Relaxed structures from a DFT study of these cases:
- an O vacancy with added H near the interface of amorphous HfO2 on amorphous In3GaZn2O8
- an O vacancy near the interface of amorphous HfO2 on amorphous In3GaZn2O8

They can include metastable forms and reference structures, such as a clean host or a free molecule. Learned potentials proposed many of the starting structures, and made any amorphous part.

A periodic cell (Ga10HHf40In30O159Zn20, charge +3), relaxed in r2SCAN:
260
Lattice="11 0 0 0 11 0 0 0 26.6804" pbc="T T T"
In 1.741 9.245 0.299
O 4.381 5.715 0.351
O 5.098 10.975 0.518
Ga 0.843 4.07 0.75
O 3.487 8.238 0.743
O 10.515 5.378 0.915
In 9.63 1.819 0.951
Zn 5.067 1.85 1.067
O 0.422 7.764 1.141
O 6.994 5.276 1.431
Zn 6.915 7.372 1.448
O 7.444 9.635 1.494
O 8.866 7.324 1.611
In 9.637 9.381 1.803
O 0.572 2.604 1.913
O 0.719 10.185 1.939
In 1.863 0.939 2.03
O 1.943 5.019 2.014
In 4.861 9.479 1.971
In 3.661 6.476 2.119
Zn 7.23 0.392 2.28
In 8.877 5.238 2.317
O 3.557 2.153 2.388
Ga 0.742 6.435 2.419
O 9.248 0.394 2.48
O 6.384 2.234 2.525
Zn 5.912 4.093 2.461
O 9.122 3.177 2.742
O 5.389 7.583 2.78
O 3.14 10.392 2.961
Zn 3.01 3.764 3.315
O 2.129 7.295 3.332
O 4.581 4.987 3.491
O 5.798 10.671 3.546
O 10.521 5.856 3.67
Zn 4.3 0.88 3.765
In 1.58 9.213 3.757
Zn 7.754 2.387 3.93
In 10.961 3.408 3.942
O 10.295 9.063 3.901
O 0.685 1.29 4.231
O 7.889 5.605 4.214
In 9.975 0.105 4.51
In 9.242 7.35 4.629
In 5.765 6.546 4.651
O 8.025 0.644 4.919
O 1.835 3.824 4.853
O 7.282 8.037 4.939
In 6.639 9.898 5.31
O 3.519 1.383 5.405
O 7.04 3.052 5.626
O 9.774 3.654 5.628
Ga 8.061 4.62 5.813
O 3.868 6.862 5.774
O 1.883 9.154 5.83
In 1.552 1.405 6.164
In 2.586 5.245 6.185
O 6.282 5.427 6.321
O 4.746 9.688 6.38
O 10.737 0.073 6.511
O 9.889 7.961 6.511
Ga 3.398 8.413 6.613
Ga 4.231 0.42 6.797
Zn 5.448 3.54 6.756
In 7.61 1.398 6.891
Zn 0.311 9.186 6.948
O 7.474 10.334 7.183
O 5.55 1.541 7.378
O 3.757 4.116 7.436
O 8.761 5.331 7.427
O 0.99 5.551 7.447
In 10.528 4.017 7.621
O 2.705 0.436 7.809
Ga 9.045 7.116 7.848
O 0.816 2.341 7.924
O 9.062 2.295 8.033
Zn 6.424 6.011 8.107
O 2.946 8.102 8.446
In 10.322 0.556 8.522
O 6.315 4.005 8.714
O 7.465 7.581 8.705
O 0.525 9.717 8.884
Zn 1.309 6.63 8.997
In 6.974 9.69 9.054
O 10.277 7.01 9.227
Zn 2.092 2.107 9.348
Zn 5.358 1.321 9.358
In 4.331 4.446 9.431
In 2.632 10.024 9.386
In 7.988 3.243 9.617
O 4.856 10.404 9.605
O 7.231 1.094 9.664
O 5.277 6.395 9.701
O 9.044 9.963 9.694
O 9.996 4.238 9.82
O 3.967 2.477 9.925
O 2.673 5.576 10.184
Ga 10.48 8.734 10.233
O 10.349 1.19 10.478
In 3.654 7.392 10.508
Ga 9.569 5.894 10.634
O 2.25 0.574 10.712
O 1.169 7.703 10.756
O 7.782 5.215 11.029
In 6.867 7.092 11.031
O 6.553 9.134 11.129
In 8.475 0.436 11.207
O 1.556 3.084 11.156
O 9.041 7.596 11.324
O 3.373 9.151 11.536
In 10.529 2.992 11.584
Ga 5.037 10.138 11.564
O 8.399 2.605 11.692
Zn 0.696 0.345 11.776
In 3.548 1.919 11.943
O 10.798 9.631 12.006
In 2.158 4.803 12.088
O 5.428 0.909 12.232
O 4.096 4.014 12.235
O 10.255 5.179 12.388
O 5.118 6.847 12.439
Zn 7.426 3.926 12.496
In 1.39 8.352 12.737
H 9.41 5.36 12.836
O 10.787 1.473 13.092
In 9.113 8.731 13.102
O 8.108 10.669 13.081
Ga 4.89 5.247 13.313
O 2.153 6.434 13.44
O 2.567 1.002 13.552
O 5.105 9.88 13.617
O 1.145 3.934 13.861
O 6.45 4.442 13.909
O 7.572 7.622 13.887
O 10.699 7.581 13.917
Zn 5.732 8.08 13.889
Hf 6.307 0.425 14.224
Hf 0.246 5.721 14.421
Zn 3.324 10.394 14.351
Zn 9.694 0.687 14.574
Hf 1.133 2.02 14.658
O 2.243 8.767 14.674
O 4.196 5.332 15.039
O 5.199 1.975 15.081
O 9.445 5.321 15.223
O 8.013 0.512 15.407
O 0.431 10.995 15.369
O 10.32 2.463 15.488
Zn 7.942 6.636 15.451
Hf 3.109 7.065 15.466
O 4.893 7.99 15.664
Hf 5.712 3.944 15.843
O 1.371 6.036 16.044
O 5.77 10.747 16.129
O 2.393 2.398 16.194
O 3.049 10.742 16.292
O 7.411 2.876 16.416
Hf 9.245 3.757 16.541
O 6.711 5.533 16.497
Hf 1.295 9.812 16.68
Hf 4.298 1.206 16.849
O 7.676 7.955 16.988
Hf 5.825 8.949 17.205
Hf 7.77 0.948 17.336
O 4.531 3.442 17.369
O 2.572 7.885 17.363
O 10.787 8.231 17.365
O 0.148 4.171 17.558
O 9.48 10.733 17.673
Hf 2.036 3.345 17.907
Hf 0.887 6.601 17.98
O 8.74 4.864 18.141
O 9.236 2.174 18.197
O 5.915 1.3 18.28
Hf 9.035 8.827 18.336
Hf 7.076 6.064 18.424
O 5.358 7.431 18.481
O 4.521 9.931 18.522
O 7.224 10.06 18.485
O 1.255 10.718 18.465
O 3.328 1.845 18.656
O 2.252 5.163 18.828
O 0.873 2.198 19.115
Hf 10.477 0.606 19.25
O 6.02 4.775 19.351
Hf 5.209 2.997 19.477
Hf 10.114 3.755 19.459
O 8.368 7.26 19.525
Hf 3.692 8.196 19.471
O 10.738 5.903 19.579
O 1.542 7.695 19.737
O 10.064 9.491 19.967
Hf 5.915 10.752 20.047
Hf 2.49 0.699 20.129
O 6.82 2.381 20.48
O 4.503 1.06 20.729
O 9.813 2.001 20.689
O 8.688 4.545 20.672
O 3.657 6.61 20.746
O 2.701 9.732 20.745
Hf 1.577 5.75 20.786
O 5.085 9.081 20.924
O 0.611 0.21 21.018
O 0.487 4.008 21.087
O 4.283 3.707 21.16
Hf 9.314 6.368 21.193
Hf 0.697 9.099 21.239
O 7.367 10.642 21.363
O 2.282 1.942 21.742
O 0.149 6.992 21.913
Hf 7.526 3.445 21.962
Hf 0.283 2.135 22.135
O 8.04 7.619 22.119
Hf 4.454 5.497 22.29
O 6.458 5.175 22.392
O 2.297 5.629 22.636
Hf 3.918 9.135 22.645
Hf 4.151 2.155 22.682
Hf 8.207 9.534 22.694
O 1.979 8.576 22.844
O 10.23 9.405 22.797
O 4.199 0.038 23.125
O 8.91 5.373 23.069
O 6.215 2.345 23.22
O 8.941 2.605 23.251
O 4.843 7.374 23.299
O 0.598 0.672 23.739
O 4.071 4.039 23.657
O 0.466 3.253 23.835
Hf 7.289 6.578 23.829
Hf 1.376 6.891 23.905
O 7.286 8.641 24.292
O 8.632 10.923 24.259
O 3.221 1.83 24.575
Hf 9.75 4.205 24.554
Hf 7.533 1.697 24.677
Hf 10.514 10.243 24.724
O 6.144 0.186 24.922
O 10.952 5.906 24.93
O 3.774 9.189 24.868
O 5.773 5.78 25.001
O 2.823 6.31 25.11
Hf 4.138 0.115 25.282
Hf 1.192 1.882 25.294
O 0.603 8.503 25.263
O 8.055 3.505 25.464
O 8.429 6.238 25.501
Hf 3.875 4.297 25.629
Hf 4.519 7.37 25.62
Hf 7.284 9.89 26.104
O 10.862 0.546 26.225
O 10.606 3.107 26.199
O 9.297 9.138 26.23
O 5.316 3.115 26.34
O 2.18 3.498 26.299
Zn 6.771 4.659 26.308
Hf 10.041 7.104 26.378
O 2.402 0.297 26.526
O 7.934 0.958 26.642
O 6.059 8.276 26.591

A periodic cell (Ga10HHf40In30O159Zn20, net moment 1 μB), relaxed in r2SCAN:
260
Lattice="11 0 0 0 11 0 0 0 26.6804" pbc="T T T"
O 4.354 5.713 0.332
In 1.732 9.249 0.294
O 5.079 10.97 0.499
Ga 0.833 4.071 0.74
O 3.484 8.24 0.722
O 10.497 5.372 0.895
In 9.615 1.824 0.952
Zn 5.065 1.843 1.074
O 0.418 7.755 1.119
O 6.989 5.275 1.425
Zn 6.905 7.373 1.432
O 7.424 9.643 1.478
O 8.856 7.325 1.571
In 9.625 9.371 1.807
O 0.555 2.605 1.892
O 0.708 10.182 1.922
O 1.935 5.023 1.998
In 4.852 9.489 1.975
In 1.837 0.946 2.081
In 3.662 6.474 2.115
Zn 7.235 0.379 2.334
In 8.873 5.249 2.326
O 3.554 2.15 2.391
Ga 0.74 6.441 2.413
O 9.244 0.389 2.473
O 6.396 2.232 2.518
Zn 5.927 4.09 2.481
O 9.115 3.183 2.742
O 5.387 7.585 2.755
O 3.132 10.392 2.959
Zn 3.018 3.767 3.325
O 2.128 7.312 3.304
O 4.585 4.994 3.479
O 5.792 10.669 3.552
O 10.517 5.869 3.662
Zn 4.292 0.875 3.787
In 1.566 9.218 3.772
O 10.284 9.059 3.896
Zn 7.75 2.41 3.958
In 10.961 3.418 3.962
O 0.704 1.286 4.208
O 7.883 5.608 4.217
In 9.973 0.11 4.518
In 5.767 6.563 4.66
In 9.246 7.354 4.68
O 8.021 0.667 4.931
O 1.846 3.842 4.85
O 7.281 8.064 4.897
In 6.651 9.917 5.341
O 3.526 1.389 5.425
O 9.775 3.663 5.643
O 7.041 3.074 5.655
O 3.868 6.88 5.741
Ga 8.068 4.64 5.836
O 1.884 9.161 5.835
In 1.556 1.392 6.178
In 2.604 5.246 6.215
O 6.299 5.463 6.344
O 4.75 9.707 6.368
O 10.736 0.109 6.507
O 9.886 7.996 6.548
Ga 3.411 8.425 6.611
Ga 4.242 0.433 6.832
Zn 5.471 3.567 6.823
In 7.626 1.422 6.94
Zn 0.314 9.222 6.96
O 7.49 10.349 7.208
O 5.56 1.559 7.4
O 8.788 5.37 7.421
O 0.99 5.581 7.435
O 3.788 4.165 7.488
In 10.536 4.033 7.66
O 2.71 0.413 7.828
O 0.841 2.353 7.928
Ga 9.112 7.12 7.92
O 9.057 2.334 8.085
Zn 6.448 6.044 8.135
O 2.985 8.1 8.433
In 10.336 0.609 8.542
O 7.52 7.599 8.75
O 6.343 4.048 8.762
O 0.528 9.77 8.863
Zn 1.381 6.702 8.967
In 7.029 9.725 9.107
O 10.374 7.046 9.267
Zn 5.387 1.31 9.391
Zn 2.105 2.074 9.369
In 2.631 9.982 9.421
In 4.35 4.454 9.515
O 4.884 10.384 9.612
O 7.251 1.095 9.682
In 8.001 3.334 9.731
O 5.329 6.402 9.743
O 9.084 10.031 9.729
O 10.01 4.268 9.793
O 3.99 2.459 9.903
O 2.683 5.647 10.157
Ga 10.519 8.802 10.255
O 10.431 1.242 10.499
In 3.726 7.411 10.579
O 2.297 0.531 10.736
O 1.304 7.92 10.711
Ga 9.765 5.937 10.763
In 6.968 7.087 11.036
In 8.54 0.551 11.233
O 1.634 3.021 11.18
O 7.97 5.277 11.161
O 6.589 9.122 11.159
O 9.135 7.681 11.326
In 10.582 3.079 11.591
O 3.472 9.152 11.637
Ga 5.083 10.148 11.572
O 8.444 2.667 11.717
Zn 0.739 0.4 11.817
In 3.546 1.956 11.941
In 2.069 4.868 12.035
O 4.054 4.078 12.115
O 10.922 5.316 12.111
O 10.824 9.696 12.055
O 5.416 0.909 12.243
O 5.21 6.825 12.448
In 1.383 8.364 12.76
Zn 8.077 4.22 12.869
O 10.803 1.526 13.13
In 9.116 8.797 13.098
O 8.085 10.711 13.056
Ga 4.98 5.171 13.219
O 2.214 6.488 13.453
O 2.593 1.01 13.573
O 5.167 9.887 13.682
O 6.45 4.261 13.821
H 9.385 4.298 13.803
O 1.235 3.932 13.92
O 10.677 7.582 13.892
O 7.604 7.677 13.936
Zn 5.738 8.051 13.905
Hf 6.342 0.44 14.195
Hf 0.091 5.665 14.281
Zn 3.35 10.383 14.335
Zn 9.742 0.746 14.62
Hf 1.172 2.071 14.654
O 2.221 8.79 14.717
O 4.262 5.307 14.969
O 5.191 1.963 15.075
O 8.057 0.488 15.397
Hf 3.07 6.97 15.373
O 0.435 10.979 15.393
Zn 8.058 6.72 15.48
O 10.392 2.493 15.587
O 9.659 5.636 15.721
O 4.85 7.976 15.659
Hf 5.756 3.933 15.759
O 1.363 5.978 15.955
O 2.43 2.399 16.22
O 5.836 10.785 16.17
O 3.086 10.747 16.296
O 7.446 2.849 16.38
O 6.812 5.495 16.439
Hf 9.247 3.807 16.543
Hf 1.337 9.776 16.632
Hf 4.322 1.231 16.837
O 7.635 7.967 17.003
Hf 5.785 8.946 17.17
Hf 7.764 0.929 17.314
O 4.61 3.433 17.347
O 2.534 7.822 17.35
O 10.77 8.225 17.361
O 0.139 4.178 17.618
O 9.463 10.707 17.668
Hf 2.018 3.335 17.911
Hf 0.828 6.534 17.862
O 9.247 2.138 18.202
O 8.656 4.736 18.234
O 5.923 1.294 18.301
Hf 9.024 8.811 18.325
Hf 7.049 6.047 18.38
O 5.328 7.413 18.45
O 4.489 9.91 18.517
O 7.21 10.039 18.5
O 1.268 10.681 18.457
O 3.344 1.879 18.668
O 2.245 5.167 18.799
O 0.881 2.156 19.107
Hf 10.484 0.576 19.222
O 5.977 4.816 19.367
Hf 3.637 8.162 19.406
Hf 5.217 3.006 19.451
Hf 10.081 3.71 19.467
O 8.348 7.218 19.496
O 10.708 5.883 19.562
O 1.498 7.683 19.718
O 10.031 9.475 19.973
Hf 5.902 10.714 20.029
Hf 2.495 0.671 20.089
O 6.823 2.429 20.482
O 4.509 1.043 20.717
O 9.825 1.952 20.691
O 8.721 4.513 20.74
Hf 1.547 5.751 20.732
O 3.629 6.606 20.717
O 2.704 9.701 20.722
O 5.084 9.053 20.909
O 0.625 0.18 20.999
O 4.271 3.695 21.146
O 0.502 3.981 21.064
Hf 9.299 6.361 21.168
Hf 0.695 9.076 21.205
O 7.343 10.657 21.367
O 2.287 1.913 21.715
O 0.122 6.98 21.904
Hf 7.492 3.464 21.983
Hf 0.301 2.115 22.11
O 8.024 7.621 22.094
Hf 4.423 5.49 22.254
O 6.43 5.189 22.386
O 2.274 5.626 22.597
Hf 3.913 9.12 22.608
Hf 4.143 2.141 22.657
Hf 8.207 9.534 22.669
O 1.97 8.562 22.82
O 10.227 9.398 22.784
O 4.187 0.023 23.105
O 8.882 5.387 23.085
O 6.192 2.341 23.227
O 8.915 2.605 23.251
O 4.831 7.362 23.28
O 4.051 4.038 23.634
O 0.602 0.662 23.728
O 0.451 3.238 23.813
Hf 7.267 6.59 23.819
Hf 1.358 6.881 23.875
O 8.627 10.925 24.236
O 7.281 8.653 24.265
Hf 9.74 4.193 24.537
O 3.215 1.826 24.552
Hf 7.525 1.692 24.672
Hf 10.506 10.236 24.708
O 3.765 9.18 24.847
O 6.134 0.181 24.907
O 10.935 5.899 24.911
O 5.759 5.772 24.995
O 2.81 6.303 25.076
O 0.593 8.497 25.245
Hf 4.124 0.105 25.264
Hf 1.182 1.87 25.29
O 8.04 3.51 25.455
O 8.401 6.263 25.496
Hf 3.871 4.29 25.608
Hf 4.5 7.367 25.61
Hf 7.276 9.892 26.093
O 10.843 0.544 26.206
O 10.595 3.103 26.18
O 9.286 9.141 26.211
O 5.303 3.105 26.329
O 2.166 3.504 26.274
Zn 6.761 4.662 26.307
Hf 10.027 7.103 26.364
O 2.385 0.294 26.492
O 7.932 0.958 26.617
O 6.062 8.264 26.552

A periodic cell (Ga10HHf40In30O159Zn20, charge +2, net moment 1 μB), relaxed in r2SCAN:
260
Lattice="11 0 0 0 11 0 0 0 26.6804" pbc="T T T"
O 4.37 5.721 0.34
In 1.745 9.256 0.305
O 5.106 10.967 0.499
Ga 0.837 4.082 0.744
O 3.495 8.245 0.731
O 10.503 5.38 0.891
In 9.622 1.828 0.953
Zn 5.084 1.843 1.071
O 0.429 7.761 1.125
O 6.997 5.276 1.423
Zn 6.915 7.372 1.438
O 7.439 9.652 1.488
O 8.865 7.332 1.568
In 9.638 9.377 1.81
O 0.565 2.611 1.89
O 0.72 10.186 1.932
O 1.941 5.027 2.005
In 4.866 9.489 1.979
In 1.849 0.95 2.074
In 3.672 6.477 2.122
In 8.883 5.257 2.319
Zn 7.248 0.377 2.356
O 3.565 2.153 2.381
Ga 0.752 6.45 2.42
O 9.259 0.394 2.473
O 6.398 2.228 2.523
Zn 5.932 4.091 2.477
O 9.126 3.19 2.726
O 5.4 7.587 2.762
O 3.146 10.398 2.956
Zn 3.026 3.766 3.316
O 2.141 7.312 3.319
O 4.592 4.993 3.483
O 5.8 10.663 3.563
O 10.527 5.87 3.662
Zn 4.311 0.887 3.77
In 1.587 9.223 3.772
Zn 7.772 2.417 3.936
In 10.971 3.42 3.94
O 10.301 9.059 3.9
O 0.716 1.289 4.2
O 7.896 5.618 4.21
In 9.993 0.11 4.509
In 5.783 6.564 4.653
In 9.263 7.356 4.68
O 1.851 3.821 4.849
O 8.037 0.661 4.908
O 7.299 8.059 4.921
In 6.663 9.912 5.342
O 3.545 1.39 5.413
O 7.048 3.079 5.622
O 9.782 3.659 5.621
O 3.887 6.878 5.748
Ga 8.077 4.642 5.819
O 1.91 9.169 5.837
In 1.576 1.421 6.154
In 2.608 5.253 6.179
O 6.308 5.457 6.332
O 4.773 9.703 6.399
O 10.771 0.096 6.494
O 9.906 7.985 6.555
Ga 3.428 8.421 6.611
Ga 4.261 0.439 6.814
Zn 5.475 3.569 6.782
In 7.642 1.433 6.887
Zn 0.338 9.21 6.954
O 7.513 10.368 7.206
O 5.584 1.562 7.386
O 3.778 4.139 7.446
O 8.798 5.353 7.419
O 1.002 5.576 7.419
In 10.554 4.028 7.624
O 2.74 0.45 7.833
O 0.848 2.35 7.92
Ga 9.123 7.102 7.914
O 9.081 2.32 8.042
Zn 6.455 6.04 8.12
O 2.98 8.101 8.439
In 10.341 0.59 8.508
O 6.346 4.056 8.74
O 7.524 7.588 8.744
O 0.547 9.757 8.879
Zn 1.377 6.675 8.958
In 7.027 9.697 9.074
Zn 2.161 2.076 9.316
O 10.373 7.019 9.277
Zn 5.413 1.332 9.361
In 4.346 4.477 9.446
In 2.666 10.001 9.392
O 4.928 10.407 9.616
O 7.274 1.191 9.73
In 8.024 3.302 9.661
O 5.305 6.427 9.722
O 9.075 10.009 9.714
O 10.011 4.254 9.79
O 4.023 2.489 9.908
O 2.675 5.608 10.17
Ga 10.521 8.773 10.234
O 10.395 1.222 10.47
In 3.683 7.406 10.574
O 2.322 0.545 10.72
O 1.298 7.839 10.743
Ga 9.736 5.902 10.773
In 6.933 7.106 11.007
O 7.904 5.264 11.08
In 8.528 0.501 11.227
O 1.651 3.014 11.17
O 6.635 9.161 11.182
O 9.113 7.632 11.318
In 10.608 3.042 11.529
O 3.476 9.173 11.621
Ga 5.102 10.163 11.568
Zn 0.728 0.362 11.721
O 8.501 2.669 11.796
In 3.577 1.961 11.918
In 2.047 4.843 12.046
O 10.816 9.668 12.025
O 4.023 4.059 12.228
O 10.776 5.215 12.219
O 5.462 0.933 12.263
O 5.162 6.836 12.446
Zn 7.628 4.1 12.594
In 1.393 8.377 12.754
O 10.842 1.473 13.094
In 9.109 8.732 13.078
O 8.196 10.715 13.114
Ga 4.885 5.23 13.292
O 2.192 6.466 13.473
O 2.661 1.009 13.575
O 5.183 9.909 13.676
O 6.424 4.39 13.913
O 10.687 7.605 13.926
O 7.568 7.67 13.912
Zn 5.715 8.07 13.884
O 1.186 3.882 13.967
Hf 6.326 0.481 14.227
Hf 0.169 5.7 14.297
Zn 3.384 10.353 14.345
H 9.892 2.888 14.44
Zn 9.704 0.504 14.457
Hf 1.234 1.958 14.604
O 2.203 8.809 14.702
O 4.206 5.339 15.047
O 5.173 1.99 15.109
O 9.408 5.275 15.184
O 10.162 2.55 15.305
O 0.407 0.062 15.413
O 8.041 0.576 15.401
Zn 7.947 6.647 15.425
Hf 3.048 7.03 15.419
O 4.836 8.004 15.655
Hf 5.67 3.952 15.835
O 1.301 6.053 16.001
O 2.371 2.352 16.224
O 5.82 10.798 16.171
O 3.064 10.739 16.287
O 7.351 2.871 16.471
O 6.79 5.483 16.494
Hf 9.108 3.852 16.637
Hf 1.309 9.81 16.67
Hf 4.29 1.211 16.874
O 7.635 7.955 16.991
Hf 5.784 8.964 17.173
Hf 7.741 0.936 17.326
O 2.526 7.898 17.349
O 4.491 3.459 17.374
O 10.755 8.253 17.358
O 0.101 4.116 17.527
O 9.451 10.741 17.681
Hf 2.018 3.347 17.898
Hf 0.869 6.621 17.935
O 9.246 2.194 18.144
O 8.731 4.927 18.201
O 5.896 1.306 18.312
Hf 9.006 8.836 18.337
Hf 7.018 6.123 18.42
O 5.325 7.444 18.463
O 4.493 9.941 18.508
O 7.199 10.053 18.489
O 1.253 10.716 18.458
O 3.318 1.863 18.673
O 2.219 5.177 18.794
O 0.872 2.196 19.119
Hf 10.474 0.603 19.24
O 5.995 4.803 19.332
Hf 5.198 3.014 19.482
Hf 10.136 3.749 19.474
O 8.338 7.271 19.528
Hf 3.657 8.213 19.465
O 10.735 5.904 19.561
O 1.524 7.713 19.729
O 10.046 9.498 19.961
Hf 5.896 10.75 20.042
Hf 2.481 0.713 20.138
O 6.815 2.433 20.483
O 4.498 1.069 20.735
O 9.81 1.995 20.667
O 8.705 4.533 20.677
O 3.64 6.612 20.719
O 2.69 9.743 20.741
Hf 1.567 5.766 20.762
O 5.065 9.08 20.91
O 0.599 0.211 21.013
O 0.493 4.008 21.078
O 4.26 3.72 21.153
Hf 9.304 6.368 21.183
Hf 0.684 9.104 21.236
O 7.348 10.651 21.357
O 2.268 1.944 21.75
O 0.135 6.997 21.896
Hf 7.521 3.475 21.977
Hf 0.265 2.132 22.145
O 8.043 7.626 22.113
Hf 4.437 5.513 22.283
O 6.443 5.197 22.377
O 2.285 5.643 22.615
Hf 3.909 9.144 22.645
Hf 4.146 2.167 22.682
Hf 8.204 9.544 22.685
O 1.972 8.582 22.832
O 10.229 9.408 22.789
O 4.187 0.048 23.119
O 8.892 5.369 23.055
O 6.21 2.358 23.213
O 8.957 2.606 23.233
O 4.834 7.382 23.281
O 4.065 4.054 23.648
O 0.592 0.68 23.735
O 0.47 3.262 23.825
Hf 7.28 6.593 23.826
Hf 1.371 6.898 23.901
O 8.636 10.934 24.234
O 7.278 8.657 24.275
Hf 9.752 4.211 24.548
O 3.225 1.846 24.571
Hf 7.537 1.697 24.665
Hf 10.509 10.245 24.726
O 6.142 0.196 24.904
O 10.945 5.912 24.912
O 3.776 9.195 24.856
O 5.768 5.788 24.994
O 2.82 6.316 25.092
Hf 4.135 0.123 25.279
Hf 1.19 1.883 25.3
O 0.604 8.509 25.255
O 8.038 3.523 25.426
O 8.428 6.252 25.479
Hf 3.873 4.299 25.625
Hf 4.515 7.378 25.626
Hf 7.276 9.908 26.107
O 10.858 0.547 26.218
O 10.594 3.106 26.181
O 9.289 9.149 26.213
O 5.309 3.115 26.336
O 2.167 3.515 26.282
Zn 6.763 4.659 26.307
Hf 10.036 7.115 26.371
O 2.399 0.304 26.506
O 7.943 0.972 26.61
O 6.072 8.273 26.569
